Relaxed structures from a DFT study of an O vacancy near the interface of amorphous ZrO2 on amorphous Al2O3

They can include metastable forms and reference structures, such as a clean host or a free molecule. Learned potentials proposed many of the starting structures, and made any amorphous part.

A periodic cell (Al104O315Zr80, charge +1, net moment 1 μB), relaxed in HSE06:
499
Lattice="11 11 0 -11 11 0 0 0 23.5601" pbc="T T T"
O -4.54 13.671 0
Al 3.265 18.044 0.049
Al 3.296 7.116 0.109
O 0.724 4.482 0.178
Zr 0.045 6.536 0.171
O 0.702 15.483 0.166
Zr 0.028 17.543 0.176
Zr 1.133 20.436 0.338
O -3.79 7.287 0.44
Zr 1.13 9.442 0.401
Zr 4.617 13.202 0.411
O -1.39 3.059 0.524
O 7.124 7.264 0.513
O -8.713 11.141 0.536
O -1.416 14.074 0.521
O 3.717 16.327 0.532
O 3.753 5.393 0.59
O 2.306 11.132 0.602
Zr -2.913 12.783 0.771
Zr 8.134 12.757 0.827
Zr -6.423 13.279 0.779
Zr -6.4 9.737 0.88
O -0.845 8.274 1.066
Zr -2.887 8.912 1.061
Zr 8.066 8.915 1.073
Zr 4.522 9.955 1.076
O -0.85 19.294 1.071
O 1.71 18.528 1.235
O 1.684 7.537 1.276
O -6.565 7.636 1.33
O 8.627 10.922 1.441
O -2.393 10.967 1.446
O 4.391 7.755 1.453
O -3.579 5.002 1.575
O -3.514 16.01 1.596
O 0.827 1.889 1.687
O -4.64 9.749 1.705
O 0.878 12.937 1.685
O 6.352 9.806 1.774
Zr -5.675 5.693 1.887
Zr 5.376 5.787 1.926
O 4.372 12.041 1.995
O 5.006 14.615 2.005
O -0.761 5.838 2.115
O -5.864 14.746 2.128
O -0.761 16.875 2.129
Zr 0.005 3.788 2.172
Zr 0.062 14.795 2.153
O 0.796 9.787 2.409
O -4.195 12.516 2.448
O 0.838 20.781 2.403
O -7.556 9.833 2.492
O -7.071 12.462 2.566
O 7.012 12.578 2.631
O 3.357 9.848 2.718
Zr -8.965 11.503 2.709
Zr 2.124 11.568 2.767
Zr -0.314 8.033 3.068
O -2.447 8.94 3.113
O 8.53 8.901 3.118
Zr -0.344 19.055 3.087
O 1.563 4.228 3.205
O 1.606 15.316 3.154
Zr 3 18.928 3.189
Zr 3.005 7.909 3.272
Zr -2.709 5.349 3.37
O 3.943 6.116 3.419
O -4.331 6.698 3.357
Zr -3.456 10.818 3.426
Zr -2.663 16.352 3.371
O 3.93 17.132 3.359
O -4.31 17.669 3.41
O -1.517 3.596 3.547
Zr 7.52 10.748 3.506
Zr 5.224 13.346 3.593
O -1.447 14.624 3.56
Zr -5.552 13.434 3.808
O 1.285 7.058 3.903
O 1.288 18.122 3.892
O -1.76 11.768 4.126
O 3.341 12.576 4.121
O 9.193 11.735 4.197
O -3.971 14.868 4.214
O 6.975 14.936 4.205
O -1.603 6.954 4.385
O -4.874 9.601 4.374
O -1.572 17.955 4.426
O 6.103 9.546 4.47
O 1.056 11.719 4.486
O -9.644 11.787 4.547
Zr 2.671 4.976 4.652
O -6.661 14.845 4.692
O 4.458 14.903 4.681
Zr 2.717 15.987 4.653
Zr -3.523 7.972 4.836
Zr 7.487 7.93 4.914
O -7.485 8.532 5.02
O -0.074 8.94 4.973
O -4.143 12.296 5.026
Zr -2.41 13.504 5.027
Zr 8.386 13.504 5.014
O -0.075 20.002 4.986
O 3.495 8.396 5.155
O 6.553 12.428 5.154
Zr -0.52 10.805 5.523
Zr 10.598 10.921 5.498
O -2.498 9.722 5.624
O 8.48 9.699 5.61
O -3.508 6.044 5.726
O 1.913 14.401 5.734
O -3.457 16.941 5.736
O 1.972 3.344 5.845
O -6.664 11.739 5.796
Zr -6.148 9.605 5.999
Zr 2.387 12.394 5.975
Zr -5.174 15.654 5.983
Zr 5.865 15.75 5.974
Zr -0.118 7.151 6.087
Zr -0.097 18.145 6.088
O 1.559 5.914 6.158
Zr 4.823 9.453 6.158
O 1.601 16.94 6.154
O -0.934 1.993 6.261
O -0.833 5.176 6.266
O 4.194 11.422 6.299
O -0.882 12.96 6.29
O -0.794 16.128 6.29
O 4.146 16.915 6.408
O 4.114 5.866 6.461
Zr -8.453 12.477 6.537
O -4.504 8.442 6.601
O -3.286 3.512 6.659
O 6.56 8.339 6.684
O -3.395 14.326 6.706
O 1.33 10.87 6.792
O -9.614 10.913 6.871
Zr 0.689 4.177 7.203
Zr -4.982 12.655 7.172
O -6.265 14.275 7.244
O 4.907 14.263 7.188
Zr 0.764 15.143 7.24
O 1.128 8.091 7.439
O 1.14 19.11 7.438
Zr -2.515 5.274 7.545
Zr -3.19 9.81 7.54
Zr 7.868 9.78 7.542
O 10 10.492 7.513
Zr 5.804 12.437 7.457
Zr -2.512 16.233 7.532
O -1.024 10.437 7.567
O -1.566 18.265 7.637
Zr 2.895 6.893 7.658
O -1.569 7.288 7.653
O -5.218 10.603 7.711
O -3.086 11.858 7.727
O 7.856 11.868 7.678
Zr 2.917 17.935 7.658
O -7.186 8.812 7.872
O 5.874 10.393 7.919
O -4.572 5.304 7.967
O 3.808 8.734 7.963
O 1.481 13.312 7.973
O -4.566 16.205 7.974
O 1.263 2.371 8.064
Zr -1.334 1.647 8.263
Zr -1.298 12.615 8.301
O -1.047 3.8 8.421
O -0.992 14.75 8.424
O 1.536 5.466 8.542
Zr 0.778 9.848 8.458
O -7.48 11.984 8.452
O 1.569 16.491 8.53
Zr 0.731 20.838 8.501
O 4.004 12.018 8.893
Zr -5.956 15.212 9.038
Zr 5.118 15.226 9.026
O -4.955 13.366 9.173
O 6.189 13.433 9.236
O 4.074 6.06 9.441
O -2.66 9.264 9.43
Zr -6.725 10.102 9.429
O 4.108 17.076 9.397
O 8.398 9.273 9.452
Zr 4.335 10.053 9.534
O -2.402 16.592 9.546
O -0.014 0.661 9.578
O -2.411 5.625 9.577
O 0.019 11.672 9.577
O 3.233 14.651 9.736
O 3.164 3.634 9.796
O 2.226 10.427 9.803
Zr -8.846 12.819 9.825
Zr 2.278 12.771 9.791
Zr -1.534 7.471 9.903
O -8.818 10.378 9.853
Zr -1.542 18.438 9.917
O 0.064 8.72 10.047
O -1.99 2.189 10.117
O -5.265 8.558 10.067
O -2.003 13.18 10.123
O 0.067 19.678 10.06
O 5.777 8.52 10.178
O 2.286 7.422 10.32
O 2.338 18.432 10.282
Zr 2.102 5.364 10.489
O -5.165 10.992 10.489
Zr 2.184 16.344 10.462
Zr -1.402 4.087 10.626
Zr -1.381 15.083 10.63
O 0.803 3.738 10.66
O 5.838 10.975 10.683
O 0.85 14.769 10.654
O -0.352 6.082 11.094
Zr -6.527 7.332 11.052
Zr 4.462 7.292 11.09
Zr -3.754 9.633 11.132
Zr -5.311 12.886 11.105
Zr 5.623 12.908 11.124
O -5.397 15.012 11.063
O 5.6 15.06 11.064
O -0.393 17.074 11.105
Zr 7.288 9.623 11.166
O -7.252 12.499 11.326
O 3.674 9.135 11.449
O -7.3 9.164 11.427
Zr -0.832 0.87 11.502
Zr -0.815 11.869 11.497
O 3.713 12.635 11.467
O -2.551 7.909 11.571
Zr 1.565 8.965 11.583
O -2.561 18.86 11.577
Zr 1.587 19.973 11.579
O 1.3 12.463 11.744
O 1.303 1.463 11.759
O -2.823 11.362 11.899
O 8.215 11.352 11.925
O -2.76 4.475 12.128
O -2.762 15.461 12.12
O 3.254 5.922 12.198
O -4.819 6.606 12.162
O 6.165 6.563 12.187
O 3.272 16.939 12.176
O -0.82 2.754 12.281
Al -4.477 4.873 12.264
O -0.046 10.122 12.302
O -0.808 13.758 12.258
Al -4.481 15.833 12.271
O -0.028 21.127 12.297
Al 0.882 3.196 12.386
Al 0.896 14.201 12.369
Al -0.215 6.295 12.87
Al -8.224 12.224 12.865
Al 2.735 12.236 12.922
O 6.46 13.11 12.945
Al -0.215 17.289 12.873
O 1.141 7.473 13.017
O -4.531 13.121 12.951
O 1.15 18.461 13.004
Al -3.444 7.385 13.094
O -4.06 9.133 13.117
O 6.973 9.11 13.14
Al -3.453 18.354 13.106
O 0.701 4.803 13.222
O 0.689 15.799 13.229
O -8.873 10.489 13.389
O 2.109 10.483 13.402
O 2.243 2.9 13.527
Al -2.903 12.343 13.517
Al 8.098 12.349 13.523
O 2.205 13.898 13.561
O -1.891 6.335 13.665
O -1.895 17.32 13.674
Al 2.761 6.589 13.811
O -6.742 11.659 13.796
O 4.232 11.657 13.841
O -1.186 11.76 13.826
O 9.817 11.761 13.841
Al 2.765 17.589 13.798
O -4.376 4.67 14.026
O -4.376 15.647 14.035
Al -2.595 4.576 14.127
O -7.447 8.202 14.128
O 3.552 8.194 14.137
Al -10.672 10.691 14.063
Al 0.315 10.679 14.07
Al -2.593 15.567 14.131
O -2.364 2.84 14.449
Al -7.414 10.029 14.422
Al 3.573 10.021 14.433
Al -5.377 12.538 14.421
Al 5.615 12.532 14.423
O -2.359 13.832 14.441
O 4.392 5.886 14.665
O -3.976 11.459 14.709
O 7.024 11.46 14.709
O 4.396 16.893 14.652
Al 1.529 4.077 14.85
Al -4.149 9.681 14.813
Al 6.856 9.684 14.822
O 6.781 7.346 14.896
O -4.213 7.37 14.884
Al 1.511 15.075 14.856
O 0.838 1.205 15.089
Al -0.794 2.131 15.09
O 0.825 12.188 15.101
Al -0.799 13.121 15.096
Al -6.092 7.56 15.182
Al 4.909 7.555 15.189
O 1.964 16.816 15.25
O 1.959 5.819 15.256
Al -5.587 15.639 15.305
Al 5.415 15.646 15.296
O -5.821 9.51 15.42
O 5.181 9.501 15.421
O -0.199 9.64 15.4
O -0.186 20.646 15.391
O -0.176 3.836 15.487
O -5.784 13.844 15.548
O 5.226 13.856 15.54
O -0.188 14.826 15.496
O -2.783 9.188 15.826
O 8.225 9.182 15.826
O -7.944 10.795 15.945
O -2.581 5.222 15.969
O 3.033 10.768 15.958
O -2.584 16.211 15.967
Al -2.802 7.321 16.091
Al -2.801 18.314 16.085
O 2.381 3.177 16.176
Al -8.825 12.328 16.23
Al 2.169 12.314 16.236
O 2.367 14.169 16.183
O -1.025 7.084 16.386
O -1.026 18.081 16.379
Al 9.313 10.42 16.542
O -1.426 12.21 16.491
O 9.597 12.221 16.488
Al -0.773 5.188 16.616
Al -1.704 10.413 16.561
Al -0.785 16.179 16.614
Al 0.05 8.459 16.688
Al 0.049 19.457 16.677
O -6.652 7.377 16.849
O 4.338 7.382 16.857
Al 2.233 6.234 16.999
Al 2.219 17.223 16.994
O -5.161 15.889 17.066
O 5.845 15.893 17.06
Al -6.657 10.314 17.168
Al 4.345 10.304 17.164
O 1.615 7.907 17.348
Al -5.523 13.436 17.318
Al 5.484 13.437 17.307
O 1.615 18.904 17.334
O -5.735 11.764 17.404
O 5.256 11.767 17.358
Al -3.367 4.663 17.514
O -3.779 13.851 17.522
O 7.229 13.856 17.533
Al -3.371 15.656 17.511
O 0.686 16.48 17.543
O 0.697 5.488 17.552
O -3.64 7.172 17.686
Al 8.477 12.649 17.749
O -3.641 18.149 17.677
O -0.659 9.698 17.819
O 8.015 10.965 17.823
Al -2.542 12.642 17.756
O -0.649 20.703 17.809
O -3 10.957 17.859
O -8.541 12.528 17.941
O 2.448 12.52 17.944
Al 2.528 3.371 17.97
Al -5.38 7.638 18.007
Al 5.622 7.636 18.006
Al 2.504 14.364 17.973
O -1.437 4.368 18.116
O 3.175 5.177 18.075
O -1.456 15.369 18.119
O 3.167 16.17 18.071
O -5.468 9.366 18.2
O 5.558 9.368 18.188
O 2.984 10.048 18.401
O -8.026 10.059 18.4
Al 4.883 4.988 18.644
O -6.62 14.168 18.587
O 4.38 14.162 18.58
Al 4.878 15.982 18.623
Al 2.133 8.637 18.887
Al 6.916 10.202 18.922
Al 2.125 19.64 18.87
Al -4.13 10.22 18.955
O 1.162 3.523 19.149
O 1.13 14.524 19.148
Al 0.139 5.012 19.229
Al 0.102 16.023 19.224
O -1.913 2.047 19.322
O -3.403 5.11 19.26
O -1.957 13.058 19.334
O -3.428 16.096 19.26
O -5.69 6.576 19.36
O 5.314 6.591 19.366
Al -0.32 10.364 19.426
Al 2.662 11.478 19.45
Al -0.319 21.365 19.422
Al -3.027 6.95 19.491
Al -8.329 11.487 19.451
Al -3.011 17.925 19.468
O -1.301 6.864 19.704
O 7.655 8.804 19.72
O -1.281 17.818 19.681
Al -2.214 3.823 19.782
O -3.44 8.814 19.778
O 0.667 8.966 19.839
O -10.156 11.614 19.761
O 0.839 11.615 19.762
Al -2.245 14.823 19.805
O 0.664 19.962 19.833
O 1.1 6.205 20.194
O 3.021 7.89 20.19
O 1.107 17.213 20.154
O 3.035 18.896 20.159
O 6.676 11.397 20.284
Al 0.988 2.29 20.404
O -4.35 11.361 20.359
Al 0.987 13.289 20.404
O 5.326 15.41 20.448
O -8.265 12.966 20.486
O 2.738 12.975 20.465
O -5.71 15.438 20.467
Al -0.002 7.534 20.615
O -1.572 10.79 20.562
O 9.429 10.775 20.567
Al -7.045 14.191 20.591
Al 3.967 14.188 20.566
Al 0 18.525 20.602
O -0.759 4.189 20.745
Al -2.802 12.265 20.726
Al 8.233 12.264 20.72
O -7.237 10.595 20.786
O 3.721 10.601 20.771
O -0.789 15.212 20.752
Al 2.672 6.277 21.032
Al 2.672 17.272 20.985
O -3.216 14.03 21.106
O 7.81 14.025 21.068
Al -5.305 6.04 21.177
Al 5.698 6.061 21.191
O -3.768 6.929 21.222
O -3.743 17.924 21.202
O 2.958 15.489 21.324
O 2.947 4.487 21.38
Al 7.23 8.66 21.428
Al -7.057 8.847 21.382
Al 3.941 8.848 21.404
Al 5.248 11.245 21.449
Al -3.808 8.667 21.505
O -5.94 13.185 21.545
Al -5.795 11.339 21.562
O 5.041 13.203 21.612
O 5.645 9.335 21.702
O -6.709 6.906 21.921
Al -4.69 14.427 21.904
Al 6.357 14.433 21.869
O 4.303 6.929 21.955
O -5.392 9.351 21.956
O 0.463 2.4 22.123
O 0.427 13.398 22.11
O 0.078 8.033 22.322
Al -1.472 10.632 22.305
Al 9.502 10.609 22.316
O 0.073 19.037 22.311
O -2.567 11.993 22.495
O 8.441 11.99 22.497
Al -0.665 3.83 22.568
O -4.649 5.042 22.615
O -2.584 9.304 22.602
O 8.39 9.273 22.605
Al -0.693 14.832 22.562
O -4.639 16.054 22.616
O 1.916 17.285 22.64
O 1.949 6.319 22.693
O -1.577 5.47 22.953
O -7.933 8.855 23.01
O -1.588 16.501 22.96
O 3.115 8.907 23.075
O 0.056 10.933 23.083
Al 2.458 15.489 23.087
O 0.036 21.909 23.071
Al 2.5 4.528 23.152
O 5.071 11.315 23.229
O -6.016 11.429 23.403
O 2.741 13.729 23.43
Al 1.258 1.521 23.508
Al -3.258 5.706 23.489
Al 1.245 12.504 23.504
O 6.561 13.656 23.527
O -8.198 13.773 23.547
Al -3.267 16.718 23.504

A periodic cell (Al104O315Zr80), relaxed in HSE06:
499
Lattice="11 11 0 -11 11 0 0 0 23.5601" pbc="T T T"
O -4.548 13.666 0.014
O -8.175 13.771 0.01
Al 3.266 18.04 0.047
Al 3.3 7.117 0.113
O 0.731 4.477 0.182
Zr 0.053 6.533 0.173
O 0.703 15.478 0.158
Zr 0.031 17.538 0.176
Zr 1.135 20.432 0.341
O -3.774 7.278 0.434
Zr 1.135 9.441 0.405
Zr 4.619 13.2 0.412
O -1.39 3.054 0.522
O 7.149 7.266 0.498
O -8.712 11.136 0.538
O -1.417 14.067 0.525
O 3.72 16.32 0.525
O 3.756 5.396 0.594
O 2.309 11.131 0.603
Zr -2.922 12.782 0.789
Zr 8.138 12.752 0.836
Zr -6.393 9.738 0.868
Zr -6.412 13.283 0.863
O -0.832 8.276 1.064
Zr -2.881 8.906 1.059
Zr 8.075 8.912 1.073
Zr 4.531 9.951 1.08
O -0.842 19.292 1.069
O 1.719 18.518 1.226
O 1.692 7.535 1.269
O -6.556 7.629 1.321
O 8.642 10.921 1.44
O -2.382 10.963 1.439
O 4.391 7.764 1.451
O -3.576 4.992 1.575
O -3.513 16.003 1.611
O 0.829 1.889 1.687
O -4.631 9.74 1.692
O 0.883 12.937 1.687
O 6.362 9.808 1.774
Zr -5.675 5.693 1.888
Zr 5.362 5.763 1.95
O 4.38 12.043 1.995
O 5.009 14.612 2.003
O -0.764 5.841 2.114
O -0.745 16.875 2.126
Zr 0.013 3.786 2.18
O -5.875 14.755 2.164
Zr 0.063 14.8 2.151
O 0.812 9.778 2.414
O 0.847 20.762 2.405
O -7.551 9.824 2.479
O -4.201 12.5 2.465
O -7.097 12.441 2.599
O 7.021 12.569 2.645
O 3.369 9.859 2.722
Zr -8.963 11.498 2.712
Zr 2.131 11.571 2.771
Zr -0.314 8.025 3.071
O -2.441 8.928 3.108
O 8.532 8.893 3.117
O 1.616 15.317 3.14
Zr -0.343 19.043 3.087
O 1.557 4.241 3.208
Zr 3.001 18.93 3.184
Zr 3.001 7.922 3.271
Zr -2.708 5.345 3.37
O 3.935 6.136 3.424
O -4.331 6.691 3.351
Zr -3.438 10.815 3.424
Zr -2.678 16.336 3.402
O 3.932 17.133 3.357
O -4.313 17.667 3.408
O -1.517 3.595 3.55
Zr 7.527 10.731 3.522
Zr 5.229 13.345 3.594
O -1.43 14.62 3.563
O 1.289 7.056 3.892
Zr -5.551 13.374 3.934
O 1.293 18.115 3.888
O -1.719 11.754 4.11
O 3.35 12.578 4.123
O 9.192 11.737 4.209
O -3.949 14.836 4.225
O 6.974 14.934 4.206
O -1.607 6.949 4.388
O -4.873 9.594 4.357
O -1.567 17.95 4.427
O 6.095 9.541 4.473
O 1.069 11.711 4.491
O -9.667 11.785 4.536
Zr 2.711 15.991 4.648
Zr 2.67 4.996 4.667
O -6.694 14.861 4.668
O 4.455 14.905 4.678
Zr -3.53 7.969 4.834
Zr 7.478 7.909 4.922
O -7.491 8.541 5.012
O -0.072 8.932 4.973
O -4.068 12.224 5.036
Zr -2.388 13.485 5.021
Zr 8.385 13.504 5.019
O -0.077 20.003 4.987
O 3.482 8.412 5.158
O 6.548 12.432 5.17
Zr -0.51 10.798 5.527
Zr 10.618 10.93 5.492
O -2.495 9.706 5.627
O 8.463 9.697 5.599
O -3.519 6.044 5.729
O -6.654 11.793 5.726
O 1.9 14.404 5.718
O -3.44 16.924 5.713
O 1.946 3.352 5.842
Zr -6.141 9.623 5.978
Zr 2.391 12.4 5.983
Zr -5.192 15.553 5.966
Zr 5.859 15.747 5.973
Zr -0.147 7.153 6.102
Zr -0.107 18.146 6.093
O 1.514 5.92 6.164
Zr 4.819 9.451 6.164
O 1.598 16.942 6.155
O -0.933 2.008 6.266
O -0.865 5.172 6.269
O 4.195 11.424 6.309
O -0.87 12.944 6.296
O -0.792 16.128 6.296
O 4.142 16.916 6.4
O 4.055 5.859 6.46
O -4.52 8.442 6.588
Zr -8.425 12.519 6.555
O -3.305 3.507 6.665
O 6.557 8.331 6.69
O -3.35 14.309 6.724
O 1.334 10.873 6.799
O -9.594 10.942 6.872
Zr -4.976 12.714 7.098
Zr 0.669 4.181 7.199
O 4.895 14.261 7.191
Zr 0.766 15.141 7.24
O -6.36 14.277 7.281
O 1.106 8.099 7.446
Zr 5.813 12.441 7.449
O 1.141 19.114 7.434
Zr -3.212 9.82 7.536
Zr 7.872 9.775 7.534
O 10.011 10.494 7.504
Zr -2.534 16.22 7.512
Zr -2.531 5.269 7.555
Zr 2.881 6.889 7.649
O -1.029 10.434 7.57
O -1.573 18.284 7.628
O -1.584 7.279 7.667
O -5.25 10.607 7.673
O 7.864 11.865 7.676
Zr 2.918 17.937 7.65
O -3.1 11.846 7.754
O -7.196 8.814 7.866
O 5.88 10.396 7.918
O -4.585 5.308 7.969
O 3.803 8.739 7.967
O 1.53 13.319 7.962
O -4.574 16.186 7.962
O 1.264 2.392 8.075
Zr -1.331 1.644 8.264
Zr -1.333 12.614 8.301
O -1.064 3.8 8.428
O -0.979 14.739 8.428
O 1.519 5.466 8.548
Zr 0.77 9.854 8.46
O -7.496 11.984 8.451
O 1.569 16.493 8.53
Zr 0.747 20.846 8.488
O 4.013 12.02 8.91
Zr -5.974 15.225 9.03
Zr 5.11 15.225 9.026
O -4.956 13.402 9.166
O 6.194 13.437 9.231
O 4.054 6.075 9.443
O -2.672 9.259 9.424
O 8.399 9.276 9.45
Zr -6.717 10.115 9.401
O 4.103 17.079 9.392
Zr 4.333 10.051 9.533
O -2.393 16.595 9.532
O -0.01 0.661 9.577
O -2.422 5.624 9.589
O 0.016 11.693 9.571
O 3.145 3.643 9.835
O 2.222 10.433 9.809
Zr -8.845 12.831 9.83
Zr 2.281 12.77 9.79
O 3.232 14.655 9.753
Zr -1.54 7.474 9.903
O -8.811 10.372 9.854
Zr -1.538 18.443 9.903
O 0.07 19.687 10.049
O -1.99 2.183 10.121
O -5.269 8.562 10.058
O 0.051 8.731 10.054
O -2.017 13.188 10.133
O 5.774 8.519 10.181
O 2.267 7.429 10.341
O 2.336 18.435 10.285
Zr 2.081 5.371 10.494
O -5.156 10.999 10.468
Zr 2.179 16.348 10.462
Zr -1.407 4.084 10.627
Zr -1.384 15.087 10.621
O 0.78 3.743 10.666
O 5.84 10.974 10.686
O 0.845 14.774 10.655
Zr -6.531 7.34 11.046
O -0.356 6.088 11.098
Zr 4.452 7.291 11.092
Zr -3.759 9.638 11.126
Zr -5.303 12.903 11.076
Zr 5.62 12.907 11.116
O -5.419 15.024 11.074
O 5.603 15.061 11.063
O -0.389 17.081 11.101
Zr 7.288 9.619 11.16
O -7.245 12.494 11.321
O -7.297 9.164 11.437
Zr -0.83 0.866 11.499
O 3.672 9.139 11.451
Zr -0.814 11.875 11.492
O 3.712 12.636 11.474
O -2.555 7.914 11.573
Zr 1.562 8.971 11.585
O -2.562 18.856 11.568
Zr 1.592 19.979 11.568
O 1.298 12.466 11.747
O 1.304 1.467 11.759
O 8.22 11.348 11.925
O -2.816 11.356 11.899
O -2.761 4.476 12.136
O -2.767 15.471 12.118
O 3.247 5.929 12.205
O -4.822 6.608 12.16
O 6.16 6.569 12.191
O 3.271 16.943 12.176
O -0.826 2.746 12.289
Al -4.479 4.876 12.262
O -0.049 10.128 12.306
O -0.811 13.762 12.26
Al -4.489 15.837 12.27
O -0.026 21.127 12.298
Al 0.875 3.196 12.388
Al 0.892 14.206 12.368
Al -0.219 6.3 12.873
Al -8.218 12.227 12.858
Al 2.732 12.24 12.924
O -4.524 13.122 12.937
O 6.459 13.106 12.939
Al -0.214 17.295 12.868
O 1.134 7.478 13.029
O 1.151 18.465 13.005
Al -3.449 7.39 13.092
O -4.069 9.137 13.116
O 6.98 9.111 13.139
Al -3.451 18.355 13.1
O 0.694 4.804 13.224
O 0.686 15.803 13.23
O -8.872 10.496 13.39
O 2.107 10.486 13.403
O 2.24 2.902 13.527
Al -2.902 12.347 13.51
Al 8.099 12.348 13.518
O 2.202 13.903 13.562
O -1.896 6.34 13.668
O -1.894 17.326 13.673
Al 2.754 6.595 13.813
O -6.742 11.664 13.797
O 4.227 11.662 13.848
O -1.189 11.763 13.831
O 9.815 11.757 13.847
Al 2.76 17.596 13.795
O -4.379 4.672 14.024
O -4.378 15.649 14.035
Al -2.598 4.575 14.122
O -7.45 8.206 14.137
O 3.55 8.197 14.141
Al -10.67 10.692 14.062
Al 0.312 10.682 14.07
Al -2.594 15.57 14.122
Al -7.414 10.034 14.421
Al 3.571 10.023 14.433
Al -5.373 12.547 14.404
Al 5.616 12.533 14.419
O -2.36 13.836 14.44
O -2.368 2.839 14.451
O 4.39 5.888 14.671
O -3.977 11.466 14.705
O 7.024 11.461 14.707
O 4.394 16.897 14.653
Al 1.528 4.077 14.849
Al -4.15 9.688 14.81
Al 6.859 9.684 14.82
O 6.781 7.349 14.895
O -4.215 7.37 14.884
Al 1.511 15.077 14.855
O 0.837 1.206 15.092
Al -0.795 2.13 15.089
O 0.825 12.19 15.102
Al -0.801 13.123 15.096
Al -6.093 7.563 15.183
Al 4.91 7.556 15.189
O 1.964 16.817 15.249
O 1.955 5.82 15.258
Al -5.587 15.641 15.306
Al 5.413 15.649 15.294
O -5.82 9.514 15.424
O 5.183 9.504 15.419
O -0.2 9.644 15.403
O -0.181 20.647 15.393
O -0.176 3.835 15.489
O -5.783 13.843 15.546
O 5.226 13.86 15.535
O -0.187 14.826 15.496
O -2.784 9.191 15.822
O 8.229 9.182 15.824
O -7.941 10.798 15.946
O -2.58 5.221 15.969
O 3.027 10.76 15.96
O -2.582 16.214 15.965
Al -2.801 7.321 16.086
Al -2.799 18.312 16.081
O 2.382 3.179 16.176
Al -8.823 12.33 16.229
Al 2.171 12.312 16.235
O 2.368 14.168 16.182
O -1.025 7.085 16.385
O -1.024 18.082 16.379
Al 9.316 10.421 16.541
O -1.425 12.213 16.493
O 9.598 12.222 16.49
Al -0.774 5.186 16.615
Al -1.703 10.415 16.561
Al -0.785 16.178 16.613
Al 0.05 8.461 16.69
Al 0.05 19.458 16.678
O -6.65 7.379 16.851
O 4.343 7.393 16.857
Al 2.228 6.232 17
Al 2.218 17.222 16.993
O -5.158 15.892 17.064
O 5.846 15.892 17.059
Al -6.653 10.313 17.168
Al 4.348 10.3 17.16
O 1.614 7.905 17.349
O 5.249 11.77 17.342
Al -5.522 13.433 17.316
Al 5.483 13.438 17.3
O 1.616 18.902 17.334
O -5.732 11.761 17.419
Al -3.366 4.661 17.512
O -3.779 13.85 17.516
O 7.228 13.854 17.531
Al -3.369 15.652 17.508
O 0.686 16.478 17.542
O 0.694 5.487 17.554
O -3.637 7.171 17.684
Al 8.475 12.648 17.748
O -3.636 18.154 17.676
O -0.661 9.698 17.822
O 8.015 10.963 17.821
Al -2.543 12.642 17.757
O -0.646 20.705 17.81
O -2.999 10.956 17.856
O -8.538 12.528 17.941
O 2.448 12.518 17.943
Al 2.533 3.371 17.97
Al -5.377 7.636 18.006
Al 5.628 7.64 18.005
Al 2.505 14.361 17.973
O -1.438 4.362 18.114
O 3.176 5.18 18.073
O -1.456 15.364 18.115
O 3.168 16.168 18.069
O -5.464 9.363 18.202
O 5.566 9.373 18.19
O 2.989 10.044 18.4
O -8.024 10.057 18.399
Al 4.886 4.991 18.643
O -6.618 14.172 18.58
O 4.381 14.16 18.576
Al 4.879 15.98 18.622
Al 2.136 8.634 18.888
Al 6.926 10.198 18.928
Al 2.127 19.638 18.87
Al -4.127 10.22 18.956
O 1.167 3.523 19.149
O 1.13 14.521 19.146
Al 0.139 5.01 19.232
Al 0.102 16.022 19.223
O -1.914 2.045 19.32
O -3.4 5.109 19.259
O -1.964 13.058 19.336
O -3.426 16.094 19.255
O -5.688 6.574 19.357
O 5.318 6.596 19.363
Al -0.32 10.361 19.431
Al 2.665 11.475 19.448
Al -0.314 21.366 19.424
Al -3.021 6.948 19.489
Al -8.321 11.486 19.451
Al -3.008 17.923 19.465
O -1.294 6.852 19.7
O 7.667 8.804 19.723
O -1.276 17.809 19.674
Al -2.212 3.819 19.781
O -3.427 8.814 19.774
O 0.667 8.962 19.838
O -10.15 11.615 19.762
O 0.843 11.611 19.761
Al -2.246 14.823 19.808
O 0.665 19.959 19.831
O 1.113 17.212 20.148
O 1.105 6.199 20.195
O 3.022 7.886 20.191
O 3.039 18.895 20.156
O 6.68 11.396 20.283
Al 0.998 2.291 20.408
O -4.341 11.351 20.364
Al 0.99 13.287 20.404
O 5.328 15.408 20.445
O -8.257 12.965 20.484
O 2.741 12.972 20.461
O -5.711 15.444 20.463
Al 0.003 7.527 20.615
O -1.566 10.797 20.571
O 9.433 10.778 20.567
Al -7.034 14.188 20.59
Al 3.971 14.185 20.566
Al 0.003 18.52 20.599
O -0.754 4.178 20.745
Al -2.802 12.266 20.735
Al 8.236 12.263 20.722
O -7.23 10.593 20.784
O 3.725 10.599 20.769
O -0.786 15.21 20.75
Al 2.677 6.27 21.036
Al 2.677 17.27 20.983
O -3.21 14.034 21.116
O 7.81 14.022 21.064
Al -5.299 6.037 21.175
Al 5.705 6.057 21.194
O -3.766 6.931 21.213
O -3.74 17.921 21.192
O 2.959 15.484 21.319
O 2.952 4.479 21.386
Al 7.237 8.654 21.431
Al -7.053 8.846 21.381
Al 3.945 8.843 21.404
Al 5.251 11.241 21.449
Al -3.803 8.668 21.502
O -5.916 13.178 21.511
Al -5.792 11.343 21.569
O 5.044 13.2 21.609
O 5.65 9.332 21.695
O -6.704 6.9 21.916
Al -4.687 14.417 21.919
Al 6.361 14.427 21.872
O 4.308 6.926 21.953
O -5.389 9.345 21.958
O 0.481 2.399 22.128
O 0.426 13.392 22.109
O 0.08 8.024 22.319
Al -1.473 10.639 22.316
Al 9.506 10.611 22.317
O 0.069 19.027 22.306
O -2.573 11.995 22.504
O 8.445 11.992 22.498
Al -0.657 3.825 22.573
O -4.637 5.039 22.609
O -2.578 9.302 22.599
O 8.393 9.277 22.603
Al -0.696 14.826 22.565
O -4.63 16.05 22.616
O 1.919 17.28 22.635
O 1.955 6.313 22.694
O -1.569 5.464 22.95
O -7.93 8.851 23.005
O -1.588 16.489 22.963
O 3.117 8.906 23.069
O 0.06 10.931 23.086
Al 2.459 15.485 23.083
O 0.041 21.899 23.066
Al 2.512 4.52 23.16
O 5.073 11.311 23.227
O -6.019 11.435 23.405
O 2.743 13.725 23.424
Al 1.282 1.528 23.515
Al -3.248 5.694 23.494
Al 1.246 12.501 23.507
O 6.563 13.65 23.528
Al -3.263 16.704 23.524
